Relaxed structures from a DFT study of S on N's site at the intrinsic stacking fault on (111) in AlN (F-43m)

They can include metastable forms, forms that only their symmetry keeps from distorting, and reference structures, such as a clean host or a free molecule. Many lattices were held, and may come from another functional. Learned potentials proposed many of the starting structures, and made any amorphous part.

A periodic cell with the fault and a point defect at one site (132 Al, 131 N and 1 S atoms, charge +1), relaxed in r2SCAN:
264
Lattice="9.2651 -5.3492 0 0 10.6984 0 0 0 27.6933" pbc="T T T"
Al 4.634 -2.675 0.021
Al 7.722 -2.674 0.021
Al 0.002 0 0.02
Al 3.09 0 0.02
Al 6.178 0 0.021
Al 1.546 2.675 0.02
Al 4.635 2.675 0.021
Al 7.723 2.675 0.021
Al 0.002 5.349 0.021
Al 3.09 5.349 0.021
Al 6.179 5.35 0.021
Al 1.546 8.023 0.021
N 4.634 -2.675 1.913
N 7.722 -2.674 1.913
N 0.002 0 1.911
N 3.09 0 1.911
N 6.178 0 1.913
N 1.546 2.674 1.911
N 4.635 2.675 1.913
N 7.723 2.674 1.913
N 0.001 5.349 1.913
N 3.09 5.349 1.913
N 6.178 5.349 1.913
N 1.546 8.023 1.913
Al 6.178 -3.566 2.536
Al 1.546 -0.892 2.533
Al 4.633 -0.891 2.533
Al 7.722 -0.891 2.536
Al 0.001 1.783 2.533
Al 3.09 1.783 2.533
Al 6.179 1.783 2.536
Al 1.546 4.457 2.533
Al 4.635 4.458 2.536
Al 7.723 4.458 2.533
Al 0.001 7.131 2.536
Al 3.09 7.131 2.536
N 6.177 -3.566 4.431
N 1.545 -0.893 4.427
N 4.632 -0.891 4.427
N 7.721 -0.891 4.431
N 0.001 1.783 4.427
N 3.09 1.783 4.427
N 6.179 1.783 4.431
N 1.545 4.455 4.427
N 4.635 4.458 4.431
N 7.724 4.458 4.427
N 0.001 7.13 4.431
N 3.089 7.13 4.431
Al 7.722 -4.458 5.046
Al 3.089 -1.784 5.046
Al 6.175 -1.782 5.047
Al 1.545 0.891 5.043
Al 4.634 0.892 5.046
Al 0 3.566 5.046
Al 3.09 3.566 5.046
Al 6.181 3.567 5.047
Al 1.545 6.236 5.047
Al 0.002 8.914 5.046
Al 7.722 0.891 5.052
Al 4.634 6.24 5.052
N 7.721 -4.456 6.942
N 6.17 -1.78 6.944
N 9.263 -1.785 6.942
N 1.545 0.891 6.94
N 4.634 0.893 6.943
N 3.092 3.565 6.943
N 6.186 3.569 6.944
N 1.545 6.231 6.944
N 0.003 8.912 6.943
N 3.087 8.912 6.943
N 7.722 0.89 6.952
N 4.634 6.24 6.952
Al 3.091 -0.002 7.55
Al 1.545 2.675 7.55
Al 0 10.697 7.55
Al 7.713 -2.67 7.55
Al 6.175 0.001 7.565
Al 4.643 2.679 7.55
Al 7.725 2.675 7.565
Al 0 5.345 7.565
Al 3.09 5.345 7.565
Al 6.18 5.35 7.565
Al 1.545 8.012 7.55
Al 4.63 8.024 7.565
N 7.702 -2.665 9.444
N 4.653 2.684 9.445
N 1.545 8 9.445
N 0.001 -0.001 9.451
N 3.088 -0.001 9.451
N 6.172 0.004 9.468
N 1.545 2.672 9.451
N 7.729 2.676 9.468
N 0 5.34 9.468
N 3.091 5.34 9.468
N 6.183 5.353 9.468
N 4.626 8.025 9.468
Al 9.24 -3.552 10.025
Al 3.115 1.797 10.025
Al 1.545 9.775 10.025
Al 6.171 -3.562 10.08
Al 4.63 -0.891 10.084
Al 7.714 -0.89 10.08
Al 6.184 1.787 10.081
Al 1.545 4.452 10.084
Al 4.641 4.459 10.081
Al 7.725 4.458 10.084
Al 0.002 7.122 10.081
Al 3.088 7.123 10.081
N 9.237 -3.551 11.924
N 3.117 1.798 11.924
N 1.545 9.773 11.924
N 6.172 -3.56 11.983
N 4.624 -0.888 11.994
N 7.713 -0.892 11.983
N 6.182 1.789 11.983
N 1.545 4.446 11.994
N 4.642 4.457 11.983
N 7.73 4.461 11.993
N 0.005 7.123 11.983
N 3.085 7.123 11.983
Al 1.544 0.89 12.28
Al 7.712 -4.452 12.599
Al 6.17 -1.78 12.611
Al 9.255 -1.78 12.599
Al 4.642 0.897 12.6
Al 7.721 0.89 12.598
Al 3.099 3.569 12.6
Al 6.184 3.569 12.611
Al 1.545 6.232 12.611
Al 4.633 6.24 12.598
Al 0.002 8.903 12.6
Al 3.088 8.903 12.6
N 6.167 -1.778 14.506
N 9.233 -1.744 14.5
S 1.544 0.891 14.488
N 4.683 0.899 14.5
N 7.721 0.891 14.487
N 9.248 3.518 14.5
N 3.121 3.604 14.5
N 6.187 3.571 14.506
N 1.544 6.229 14.506
N 4.633 6.24 14.487
N 7.671 6.248 14.5
N 3.106 8.867 14.5
Al 4.628 -0.89 15.131
Al 7.69 -0.858 15.125
Al 9.252 1.738 15.125
Al 6.222 1.793 15.125
Al 1.544 4.452 15.131
Al 4.664 4.491 15.125
Al 7.726 4.46 15.131
Al 3.102 7.087 15.125
Al 6.132 7.142 15.125
Al 9.016 -3.423 15.236
Al 3.338 1.926 15.236
Al 1.544 9.518 15.236
N 4.628 -0.889 17.016
N 7.718 -0.889 17.01
N 6.181 1.784 17.01
N 1.544 4.452 17.016
N 4.636 4.461 17.01
N 7.726 4.46 17.016
N -0.001 7.128 17.01
N 3.09 7.128 17.01
N 6.173 7.133 17.01
N 9.239 -3.551 17.06
N 3.115 1.798 17.06
N 1.544 9.776 17.06
Al 6.176 -1.783 17.642
Al 1.544 0.892 17.643
Al 7.721 0.891 17.647
Al 6.178 3.567 17.642
Al 1.545 6.24 17.642
Al 4.633 6.241 17.647
Al 9.262 -1.761 17.672
Al 4.654 0.883 17.672
Al 3.092 3.588 17.672
Al 9.248 3.552 17.672
Al 7.7 6.233 17.672
Al 3.106 8.901 17.672
N 3.094 -1.786 19.545
N 6.179 -1.784 19.528
N 1.545 0.892 19.527
N 4.638 0.889 19.545
N 7.722 0.892 19.531
N 0 3.573 19.545
N 3.089 3.572 19.545
N 6.175 3.565 19.528
N 9.26 3.563 19.545
N 1.545 6.243 19.528
N 4.633 6.241 19.531
N 7.716 6.238 19.545
Al 4.639 -2.676 20.175
Al 7.721 -2.674 20.174
Al 0 0 20.174
Al 3.089 0 20.174
Al 6.182 -0.004 20.175
Al 1.545 2.675 20.174
Al 4.634 2.675 20.174
Al 7.716 2.673 20.175
Al 6.173 5.346 20.175
Al 0.002 5.356 20.175
Al 3.088 5.355 20.175
Al 1.545 8.023 20.174
N 4.636 -2.675 22.056
N 7.722 -2.674 22.056
N 0.002 0.001 22.055
N 3.089 0.001 22.055
N 6.18 -0.001 22.056
N 1.545 2.674 22.055
N 4.634 2.675 22.056
N 7.72 2.674 22.056
N 6.176 5.348 22.056
N 0.002 5.352 22.056
N 3.089 5.352 22.056
N 1.545 8.024 22.056
Al 6.179 -3.567 22.689
Al 1.545 -0.891 22.688
Al 4.634 -0.891 22.688
Al 7.723 -0.891 22.689
Al 0.001 1.784 22.688
Al 3.089 1.783 22.689
Al 6.177 1.783 22.689
Al 1.545 4.459 22.688
Al 4.632 4.458 22.689
Al 7.722 4.458 22.688
Al 0.001 7.134 22.689
Al 3.09 7.134 22.689
N 6.178 -3.566 24.573
N 1.546 -0.891 24.573
N 4.634 -0.891 24.573
N 7.723 -0.891 24.573
N 0.002 1.783 24.573
N 3.09 1.783 24.573
N 6.178 1.783 24.573
N 1.546 4.458 24.572
N 4.634 4.458 24.573
N 7.723 4.458 24.572
N 0.001 7.133 24.573
N 3.09 7.133 24.573
Al 7.723 -4.457 25.202
Al 3.09 -1.783 25.202
Al 6.178 -1.783 25.202
Al 1.546 0.892 25.201
Al 4.634 0.892 25.202
Al 7.722 0.892 25.202
Al 0.002 3.566 25.202
Al 3.09 3.566 25.202
Al 6.178 3.566 25.201
Al 1.546 6.241 25.201
Al 4.634 6.241 25.202
Al 0.002 8.916 25.202
N 7.723 -4.457 27.089
N 3.09 -1.783 27.089
N 6.178 -1.783 27.089
N 1.546 0.892 27.088
N 4.634 0.892 27.089
N 7.723 0.892 27.089
N 0.002 3.566 27.089
N 3.09 3.566 27.089
N 6.179 3.566 27.089
N 1.546 6.24 27.089
N 4.634 6.241 27.09
N 0.002 8.915 27.089

A periodic cell with the fault and a point defect at one site (132 Al, 131 N and 1 S atoms, charge +1), relaxed in r2SCAN:
264
Lattice="9.2651 -5.3492 0 0 10.6984 0 0 0 27.6933" pbc="T T T"
Al 4.634 -2.676 0.027
Al 7.723 -2.677 0.027
Al 3.09 -0.001 0.03
Al 6.179 -0.002 0.027
Al 1.546 2.672 0.03
Al 4.633 2.672 0.03
Al 7.722 2.672 0.027
Al 0.002 5.348 0.027
Al 3.09 5.348 0.027
Al 6.178 5.347 0.027
Al 1.545 8.023 0.027
Al 0.001 10.696 0.027
N 4.636 -2.676 1.917
N 7.724 -2.676 1.917
N 0.002 -0.002 1.917
N 3.091 -0.001 1.918
N 6.18 -0.002 1.917
N 1.547 2.673 1.918
N 4.635 2.673 1.919
N 7.723 2.673 1.917
N 0.003 5.348 1.917
N 3.091 5.348 1.917
N 6.179 5.348 1.917
N 1.547 8.023 1.917
Al 6.18 -3.568 2.542
Al 1.547 -0.893 2.543
Al 4.635 -0.893 2.543
Al 7.724 -0.893 2.542
Al 0.003 1.782 2.543
Al 3.091 1.782 2.545
Al 6.179 1.781 2.543
Al 1.547 4.457 2.543
Al 4.635 4.457 2.543
Al 7.723 4.456 2.542
Al 0.003 7.131 2.542
Al 3.091 7.131 2.542
N 6.18 -3.566 4.434
N 1.547 -0.892 4.435
N 4.635 -0.892 4.435
N 7.724 -0.892 4.435
N 0.003 1.783 4.435
N 3.091 1.783 4.436
N 6.179 1.783 4.435
N 1.547 4.457 4.435
N 4.635 4.457 4.435
N 7.723 4.457 4.435
N 0.003 7.132 4.434
N 3.091 7.132 4.435
Al 7.724 -4.458 5.056
Al 3.091 -1.783 5.057
Al 6.179 -1.783 5.056
Al 1.547 0.891 5.057
Al 4.635 0.891 5.057
Al 7.723 0.891 5.056
Al 0.003 3.566 5.057
Al 3.091 3.566 5.057
Al 6.179 3.566 5.057
Al 1.547 6.24 5.056
Al 4.635 6.24 5.056
Al 0.003 8.915 5.056
N 1.545 6.24 6.95
N 4.634 6.239 6.95
N 0.002 8.915 6.95
N 7.723 -4.457 6.95
N 3.09 -1.782 6.952
N 6.177 -1.783 6.95
N 1.546 0.892 6.953
N 4.633 0.891 6.953
N 7.721 0.892 6.95
N 0.002 3.566 6.952
N 3.089 3.566 6.953
N 6.177 3.565 6.952
Al 7.721 -2.674 7.567
Al 0.001 0 7.568
Al 3.089 0.001 7.571
Al 6.178 0 7.568
Al 1.546 2.674 7.571
Al 4.632 2.674 7.571
Al 7.723 2.676 7.568
Al -0.001 5.35 7.567
Al 3.089 5.35 7.568
Al 6.179 5.349 7.567
Al 1.546 8.022 7.567
Al 4.633 8.022 7.567
N 7.718 -2.671 9.464
N 0.001 0.001 9.466
N 3.089 0.002 9.473
N 6.177 0.001 9.466
N 9.261 0.002 9.464
N 1.546 2.675 9.473
N 4.631 2.674 9.473
N 7.725 2.678 9.464
N 3.089 5.349 9.466
N 6.181 5.351 9.464
N 1.545 8.02 9.464
N 4.633 8.019 9.464
Al 6.177 -3.566 10.084
Al 9.258 -3.563 10.075
Al 4.634 -0.899 10.075
Al 7.72 -0.89 10.085
Al 3.088 1.784 10.09
Al 6.184 1.786 10.076
Al 1.539 4.464 10.075
Al 4.638 4.463 10.075
Al 7.722 4.459 10.085
Al 0.001 7.133 10.084
Al 3.089 7.132 10.085
Al 1.543 9.8 10.075
N 6.177 -3.566 11.985
N 9.251 -3.561 11.972
N 4.636 -0.905 11.972
N 7.721 -0.891 11.988
N 3.088 1.783 12.02
N 6.19 1.788 11.972
N 1.533 4.468 11.972
N 4.643 4.468 11.972
N 7.72 4.457 11.988
N 0 7.133 11.985
N 3.088 7.134 11.988
N 1.541 9.793 11.972
Al 3.088 -1.783 12.604
Al 6.181 -1.787 12.604
Al 1.506 0.87 12.558
Al 4.669 0.871 12.559
Al 7.727 0.89 12.604
Al 0 3.567 12.604
Al 3.088 3.609 12.558
Al 6.176 3.567 12.604
Al 9.26 3.562 12.604
Al 1.543 6.248 12.604
Al 4.634 6.248 12.604
Al 7.715 6.239 12.604
N 1.509 0.872 14.442
N 4.667 0.871 14.442
N 3.088 3.607 14.442
N 3.088 -1.772 14.504
N 6.183 -1.785 14.496
N 7.726 0.887 14.496
N 0.008 3.561 14.504
N 6.167 3.561 14.504
N 9.258 3.564 14.496
N 1.545 6.248 14.496
N 4.631 6.248 14.496
N 7.715 6.236 14.496
Al 3.088 1.783 14.737
Al 6.176 -3.566 15.105
Al 9.255 -3.572 15.106
Al 4.643 -0.897 15.106
Al 7.726 -0.894 15.11
Al 6.186 1.777 15.106
Al 1.544 4.47 15.106
Al 4.631 4.47 15.106
Al 7.715 4.455 15.11
Al 0 7.132 15.105
Al 3.088 7.139 15.11
Al 1.533 9.802 15.106
N 6.176 -3.567 16.995
N 9.214 -3.575 17.006
N 4.665 -0.931 17.005
N 7.73 -0.898 17.003
S 3.088 1.782 16.974
N 6.226 1.774 17.006
N 1.526 4.505 17.006
N 4.649 4.505 17.006
N 7.71 4.451 17.003
N -0.001 7.132 16.995
N 3.088 7.144 17.003
N 1.511 9.767 17.005
Al 3.088 -1.78 17.628
Al 6.21 -1.814 17.629
Al 7.764 0.877 17.629
Al 9.23 3.535 17.629
Al 0.002 3.564 17.629
Al 6.173 3.564 17.629
Al 7.677 6.226 17.629
Al 1.534 6.285 17.629
Al 4.641 6.285 17.629
Al 1.301 0.751 17.74
Al 4.874 0.751 17.74
Al 3.087 3.845 17.74
N 3.087 -1.776 19.518
N 6.186 -1.786 19.522
N 7.727 0.882 19.522
N 0.007 3.561 19.518
N 6.168 3.56 19.518
N 9.254 3.563 19.522
N 1.547 6.25 19.522
N 4.628 6.25 19.522
N 7.713 6.231 19.522
N 1.515 0.874 19.574
N 4.659 0.874 19.575
N 3.087 3.597 19.575
Al 4.634 -2.667 20.161
Al 7.727 -2.683 20.16
Al 3.087 -0.009 20.179
Al 6.209 -0.02 20.203
Al 1.537 2.677 20.179
Al 4.638 2.677 20.179
Al 7.713 2.667 20.161
Al 0.008 5.345 20.161
Al 6.166 5.345 20.161
Al 9.231 5.329 20.203
Al 3.087 5.386 20.204
Al 1.541 8.032 20.161
N 4.633 -2.672 22.046
N 7.725 -2.679 22.046
N 7.716 2.67 22.046
N 0.004 5.345 22.046
N 6.171 5.346 22.046
N 1.543 8.027 22.046
N 3.088 -0.001 22.058
N 6.187 -0.008 22.071
N 1.544 2.673 22.058
N 4.632 2.673 22.058
N 9.254 5.342 22.071
N 3.088 5.359 22.072
Al 9.264 -3.569 22.694
Al 4.634 -0.893 22.693
Al 7.731 -0.899 22.694
Al 3.088 1.781 22.694
Al 6.177 1.78 22.694
Al 7.71 4.45 22.694
Al 1.544 4.457 22.694
Al 4.632 4.457 22.694
Al -0.001 7.13 22.682
Al 3.088 7.143 22.694
Al 6.177 7.131 22.682
Al 1.542 9.805 22.693
N 4.633 -0.894 24.575
N 7.726 -0.896 24.575
N 0 1.781 24.576
N 3.089 1.781 24.576
N 6.177 1.781 24.576
N 1.545 4.456 24.576
N 4.632 4.456 24.576
N 7.717 4.453 24.575
N 0 7.131 24.567
N 3.089 7.135 24.575
N 6.177 7.13 24.567
N 1.544 9.805 24.575
Al 3.089 -1.782 25.209
Al 6.179 -1.786 25.204
Al 1.544 0.889 25.208
Al 4.633 0.889 25.208
Al 7.723 0.889 25.204
Al 0.003 3.563 25.209
Al 3.089 3.564 25.208
Al 6.175 3.563 25.209
Al 9.264 3.564 25.205
Al 1.544 6.241 25.204
Al 4.633 6.241 25.204
Al 7.72 6.238 25.204
N 3.09 -1.784 27.094
N 6.179 -1.785 27.09
N 1.545 0.89 27.093
N 4.634 0.89 27.093
N 7.723 0.889 27.09
N 0.002 3.564 27.094
N 3.09 3.564 27.093
N 6.177 3.564 27.094
N 1.546 6.24 27.091
N 4.634 6.24 27.091
N 7.721 6.239 27.09
N 0.001 8.913 27.091

A periodic cell with the fault and a point defect at one site (132 Al, 131 N and 1 S atoms, charge +1), relaxed in r2SCAN:
264
Lattice="9.2651 -5.3492 0 0 10.6984 0 0 0 27.6933" pbc="T T T"
Al 7.72 -2.674 0.015
Al 0 0.001 0.013
Al 3.088 0 0.012
Al 6.175 0 0.013
Al 9.264 0.001 0.015
Al 1.543 2.675 0.012
Al 4.632 2.675 0.012
Al 7.721 2.675 0.015
Al 3.088 5.348 0.013
Al 6.177 5.35 0.015
Al 1.544 8.023 0.015
Al 4.632 8.023 0.015
N 7.719 -2.674 1.909
N 0.001 0.001 1.906
N 3.088 -0.001 1.906
N 6.174 0.001 1.906
N 9.263 0.001 1.909
N 1.543 2.675 1.906
N 4.633 2.675 1.906
N 7.722 2.675 1.909
N 3.088 5.347 1.906
N 6.178 5.35 1.909
N 1.544 8.022 1.909
N 4.632 8.022 1.909
Al 6.176 -3.566 2.531
Al 9.264 -3.566 2.524
Al 4.632 -0.893 2.524
Al 7.717 -0.89 2.526
Al 3.088 1.783 2.521
Al 6.177 1.783 2.524
Al 1.543 4.458 2.524
Al 4.633 4.458 2.524
Al 7.724 4.46 2.525
Al -0.001 7.132 2.531
Al 3.088 7.128 2.526
Al 1.544 9.806 2.524
N 6.177 -3.567 4.43
N 9.264 -3.564 4.422
N 4.63 -0.894 4.422
N 7.713 -0.887 4.422
N 3.088 1.783 4.419
N 6.177 1.785 4.422
N 1.541 4.457 4.422
N 4.635 4.456 4.421
N 7.729 4.462 4.422
N 0 7.132 4.43
N 3.088 7.123 4.422
N 1.546 9.804 4.422
Al 7.723 -4.456 5.045
Al 6.173 -1.783 5.045
Al 9.255 -1.778 5.029
Al 1.543 0.89 5.029
Al 4.633 0.89 5.029
Al 7.718 0.894 5.045
Al 3.088 3.567 5.029
Al 6.186 3.571 5.029
Al 1.543 6.237 5.045
Al 4.633 6.237 5.045
Al 0.003 8.916 5.045
Al 3.088 8.904 5.029
N 7.726 -4.453 6.947
N 6.17 -1.782 6.947
N 9.246 -1.772 6.925
N 1.546 0.892 6.932
N 4.631 0.892 6.932
N 7.716 0.896 6.947
N 3.089 3.564 6.932
N 6.196 3.577 6.924
N 1.542 6.233 6.946
N 4.635 6.233 6.947
N 0.007 8.917 6.947
N 3.089 8.893 6.925
Al 3.089 -0.031 7.507
Al 1.518 2.69 7.507
Al 4.66 2.69 7.508
Al 7.715 -2.67 7.56
Al 0.002 0.001 7.562
Al 6.175 0.001 7.561
Al 9.258 0.003 7.56
Al 7.727 2.679 7.56
Al 3.089 5.347 7.561
Al 6.184 5.352 7.56
Al 1.545 8.015 7.56
Al 4.632 8.015 7.56
N 3.089 -0.035 9.411
N 1.515 2.692 9.411
N 4.663 2.692 9.411
N 7.718 -2.67 9.463
N 0.004 0.002 9.467
N 6.173 0.002 9.467
N 9.259 0 9.463
N 7.725 2.679 9.463
N 3.089 5.344 9.467
N 6.184 5.35 9.463
N 1.547 8.018 9.463
N 4.63 8.017 9.463
Al 3.09 1.783 9.757
Al 6.178 -3.566 10.078
Al 9.255 -3.567 10.079
Al 4.639 -0.902 10.078
Al 7.719 -0.891 10.089
Al 6.189 1.782 10.078
Al 1.54 4.468 10.079
Al 4.639 4.468 10.078
Al 7.724 4.458 10.089
Al 0.001 7.132 10.078
Al 3.089 7.129 10.089
Al 1.539 9.797 10.078
N 6.177 -3.566 11.976
N 9.213 -3.568 11.988
N 4.66 -0.937 11.988
N 7.727 -0.895 11.993
S 3.089 1.783 11.967
N 6.229 1.782 11.988
N 1.52 4.503 11.989
N 4.659 4.503 11.988
N 7.717 4.454 11.993
N 0 7.132 11.976
N 3.089 7.137 11.993
N 1.518 9.761 11.988
Al 6.206 -1.818 12.623
Al 7.765 0.883 12.623
Al 9.237 3.531 12.623
Al -0.001 3.566 12.633
Al 6.179 3.566 12.633
Al 7.677 6.232 12.623
Al 1.529 6.283 12.623
Al 4.648 6.283 12.623
Al 3.089 8.913 12.634
Al 1.296 0.747 12.722
Al 4.882 0.747 12.721
Al 3.089 3.854 12.723
N 3.089 -1.78 14.514
N 6.18 -1.786 14.506
N 1.518 0.876 14.549
N 4.66 0.876 14.548
N 7.726 0.89 14.506
N 0.003 3.564 14.514
N 3.089 3.597 14.55
N 6.175 3.564 14.514
N 9.263 3.563 14.506
N 1.543 6.245 14.506
N 4.634 6.245 14.506
N 7.717 6.24 14.506
Al 6.177 -3.566 15.144
Al 7.721 -0.892 15.14
Al 3.089 1.783 15.131
Al 7.722 4.458 15.14
Al 0.001 7.132 15.144
Al 3.089 7.132 15.14
Al 9.246 -3.558 15.165
Al 4.636 -0.913 15.165
Al 6.197 1.791 15.165
Al 1.528 4.471 15.165
Al 4.651 4.471 15.166
Al 1.542 9.785 15.165
N 6.177 -3.566 17.018
N 9.261 -3.563 17.031
N 4.633 -0.897 17.031
N 7.72 -0.89 17.018
N 3.089 1.783 17.008
N 6.183 1.786 17.031
N 1.539 4.461 17.031
N 4.639 4.461 17.032
N 7.723 4.459 17.018
N 0.001 7.132 17.018
N 3.089 7.131 17.018
N 1.545 9.801 17.031
Al 1.545 0.892 17.646
Al 4.633 0.892 17.646
Al 3.089 3.566 17.646
Al 6.18 -1.785 17.652
Al 9.261 -1.78 17.657
Al 7.724 0.891 17.652
Al 6.182 3.569 17.657
Al 9.263 3.564 17.652
Al 1.544 6.244 17.652
Al 4.634 6.244 17.653
Al 7.719 6.24 17.652
Al 3.089 8.91 17.657
N 7.72 -4.458 19.535
N 3.089 -1.784 19.538
N 6.178 -1.784 19.535
N 9.264 -1.782 19.538
N 1.546 0.892 19.53
N 4.633 0.892 19.53
N 7.723 0.891 19.535
N 3.089 3.565 19.53
N 6.179 3.567 19.538
N 1.545 6.242 19.535
N 4.633 6.242 19.536
N 0 8.915 19.535
Al 4.634 -2.674 20.171
Al 7.721 -2.675 20.171
Al 0.001 0.001 20.166
Al 3.089 0 20.166
Al 6.177 0 20.167
Al 1.545 2.675 20.166
Al 4.633 2.675 20.166
Al 7.722 2.674 20.171
Al 0.001 5.35 20.17
Al 3.089 5.349 20.166
Al 6.177 5.35 20.171
Al 1.544 8.024 20.17
N 4.633 -2.674 22.055
N 7.721 -2.674 22.055
N 0.001 0.001 22.052
N 3.089 0.001 22.052
N 6.177 0.001 22.053
N 1.545 2.675 22.052
N 4.632 2.675 22.052
N 7.721 2.675 22.055
N 3.089 5.349 22.052
N 6.177 5.35 22.055
N 0 5.35 22.055
N 1.544 8.024 22.055
Al 6.177 -3.566 22.685
Al 1.545 -0.891 22.683
Al 4.632 -0.891 22.683
Al 7.721 -0.891 22.683
Al 0.001 1.783 22.682
Al 3.088 1.783 22.681
Al 6.176 1.783 22.683
Al 1.544 4.457 22.682
Al 4.633 4.457 22.683
Al 7.722 4.458 22.683
Al 0 7.133 22.685
Al 3.089 7.132 22.683
N 6.176 -3.566 24.572
N 1.544 -0.891 24.57
N 4.632 -0.891 24.571
N 7.72 -0.891 24.571
N 0 1.783 24.57
N 3.088 1.783 24.569
N 6.176 1.783 24.571
N 1.544 4.458 24.57
N 4.632 4.458 24.571
N 7.721 4.458 24.571
N 0 7.133 24.572
N 3.088 7.132 24.571
Al 7.721 -4.457 25.196
Al 3.088 -1.783 25.196
Al 6.176 -1.783 25.196
Al 1.544 0.892 25.195
Al 4.632 0.892 25.195
Al 7.721 0.892 25.196
Al -0.001 3.567 25.195
Al 3.088 3.566 25.194
Al 6.177 3.566 25.196
Al 1.544 6.241 25.196
Al 4.632 6.24 25.196
Al 0 8.916 25.196
N 7.721 -4.457 27.086
N 6.176 -1.783 27.087
N 9.264 -1.782 27.086
N 1.544 0.892 27.085
N 4.632 0.892 27.085
N 7.72 0.892 27.087
N 3.088 3.566 27.085
N 6.177 3.567 27.087
N 1.543 6.24 27.087
N 4.632 6.24 27.087
N 0 8.916 27.087
N 3.088 8.914 27.087
